Relaxed structures: F-43m BN(110) on P4/nmm BiOF(001)

3 cells of BN(110) on 2 of BiOF(001), with [001] along [100]; the film is strained by +3.3% and −2.6% in the plane and −0.4% along its normal. The learned potential PET-MAD placed the film on the substrate, for up to three pairs of terminations. DFT then relaxed up to 6 Å on each side of the interface, with the rest of the substrate held and the rest of the film rigid, and the same atoms of each slab alone.

The interface (33 B, 12 Bi, 12 F, 33 N and 12 O atoms), relaxed in r2SCAN+rVV10:
102
Lattice="3.7289 0 0 0 7.4578 0 0 0 44.8" pbc="T T F"
F 2.001 0.173 6.933
F 2.001 3.902 6.933
Bi 3.627 1.746 7.757
Bi 3.627 5.475 7.757
O 1.844 1.847 9.066
O 3.713 3.707 9.064
O 1.844 5.576 9.066
O 3.713 7.436 9.064
Bi 1.819 3.669 10.353
Bi 1.819 7.398 10.353
F 0.049 1.938 11.226
F 0.049 5.666 11.226
F 1.864 0 13.107
F 1.864 3.729 13.107
Bi 0 1.864 13.957
Bi 0 5.593 13.957
O 0 0 15.254
O 1.864 1.864 15.254
O 0 3.729 15.254
O 1.864 5.593 15.254
Bi 1.864 0 16.551
Bi 1.864 3.729 16.551
F 0 1.864 17.401
F 0 5.593 17.401
F 1.923 0.097 19.258
F 1.851 3.73 19.298
Bi 3.704 1.836 20.127
Bi 3.708 5.548 20.147
O 0.03 7.438 21.331
O 1.858 1.903 21.448
O 1.854 5.534 21.427
O 3.68 3.725 21.55
Bi 1.906 7.448 22.712
Bi 1.814 3.713 22.77
F 0.229 1.388 23.85
F 0.228 6.061 23.854
N 2.447 2.507 25.242
N 2.446 4.943 25.245
N 2.453 7.455 25.22
B 3.256 1.254 25.253
B 3.255 6.195 25.253
B 3.147 3.726 25.515
N 0.561 1.241 26.431
B 1.462 2.472 26.442
B 1.462 4.979 26.442
N 0.56 6.21 26.431
B 1.485 7.454 26.412
N 0.563 3.725 26.458
B 3.343 1.234 27.731
N 2.407 2.481 27.747
N 2.407 4.97 27.748
B 3.343 6.217 27.731
N 2.412 7.455 27.736
B 3.325 3.725 27.773
N 0.545 1.24 29.005
B 1.479 2.483 29.005
N 0.545 3.726 29.005
B 1.479 4.968 29.005
N 0.545 6.212 29.005
B 1.479 7.454 29.005
B 3.343 1.24 30.276
N 2.409 2.483 30.276
B 3.343 3.725 30.276
N 2.409 4.969 30.276
B 3.343 6.212 30.276
N 2.409 7.455 30.276
N 0.545 1.24 31.547
B 1.479 2.483 31.546
N 0.545 3.726 31.547
B 1.479 4.968 31.546
N 0.545 6.212 31.547
B 1.479 7.454 31.546
B 3.343 1.24 32.818
N 2.409 2.483 32.818
B 3.343 3.725 32.818
N 2.409 4.969 32.818
B 3.343 6.212 32.818
N 2.409 7.455 32.818
N 0.545 1.24 34.089
B 1.479 2.483 34.089
N 0.545 3.726 34.089
B 1.479 4.968 34.089
N 0.545 6.212 34.089
B 1.479 7.454 34.089
B 3.338 1.24 35.331
N 2.408 2.483 35.347
B 3.338 3.726 35.331
N 2.408 4.969 35.347
B 3.338 6.212 35.331
N 2.408 7.455 35.347
N 0.571 1.24 36.658
B 1.472 2.483 36.673
N 0.571 3.726 36.658
B 1.472 4.969 36.673
N 0.571 6.212 36.658
B 1.472 7.455 36.673
B 3.153 1.24 37.648
B 3.153 3.726 37.648
B 3.153 6.212 37.648
N 2.471 2.483 37.867
N 2.471 4.969 37.867
N 2.471 7.455 37.867

The strained slab of F-43m BN(110) alone (33 B and 33 N atoms), relaxed in r2SCAN+rVV10:
66
Lattice="3.7289 0 0 0 7.4578 0 0 0 25.92" pbc="T T F"
N 2.465 2.484 6.636
N 2.465 4.97 6.636
N 2.465 7.457 6.636
B 3.153 1.242 6.84
B 3.153 3.727 6.84
B 3.153 6.213 6.84
N 0.559 1.242 7.842
B 1.459 2.485 7.819
N 0.559 3.728 7.842
B 1.458 4.971 7.818
N 0.558 6.213 7.841
B 1.459 7.456 7.818
B 3.325 1.242 9.168
N 2.4 2.485 9.157
B 3.325 3.729 9.168
N 2.399 4.971 9.156
B 3.325 6.214 9.168
N 2.399 7.457 9.156
N 0.539 1.242 10.418
B 1.473 2.485 10.418
N 0.539 3.728 10.418
B 1.473 4.971 10.418
N 0.539 6.214 10.418
B 1.473 7.457 10.418
B 3.338 1.242 11.689
N 2.404 2.485 11.689
B 3.338 3.728 11.689
N 2.404 4.971 11.689
B 3.338 6.214 11.689
N 2.404 7.457 11.689
N 0.539 1.242 12.96
B 1.473 2.485 12.96
N 0.539 3.728 12.96
B 1.473 4.971 12.96
N 0.539 6.214 12.96
B 1.473 7.457 12.96
B 3.338 1.242 14.231
N 2.404 2.485 14.231
B 3.338 3.728 14.231
N 2.404 4.971 14.231
B 3.338 6.214 14.231
N 2.404 7.457 14.231
N 0.539 1.242 15.502
B 1.473 2.485 15.502
N 0.539 3.728 15.502
B 1.473 4.971 15.502
N 0.539 6.214 15.502
B 1.473 7.457 15.502
B 3.332 1.242 16.744
B 3.332 3.728 16.744
B 3.332 6.214 16.744
N 2.402 2.485 16.76
N 2.402 4.971 16.76
N 2.402 7.457 16.76
N 0.565 1.242 18.071
B 1.466 2.485 18.086
N 0.565 3.728 18.071
B 1.466 4.971 18.086
N 0.565 6.214 18.071
B 1.466 7.457 18.086
B 3.147 1.242 19.061
B 3.147 3.728 19.061
B 3.147 6.214 19.061
N 2.465 -0.001 19.28
N 2.465 2.485 19.28
N 2.465 4.971 19.28
